Relaxed crystal structures

KLaCo2O5 (P4/mmm), relaxed in r2SCAN+U:
{"group": "P4/mmm", "cell": {"a": 3.896, "c": 7.716}, "sites": [["K", "1a", 0, 0, 0], ["La", "1b", 0, 0, 0.5], ["Co", "2h", 0.5, 0.5, 0.2312], ["O", "1c", 0.5, 0.5, 0], ["O", "4i", 0, 0.5, 0.2995]]}
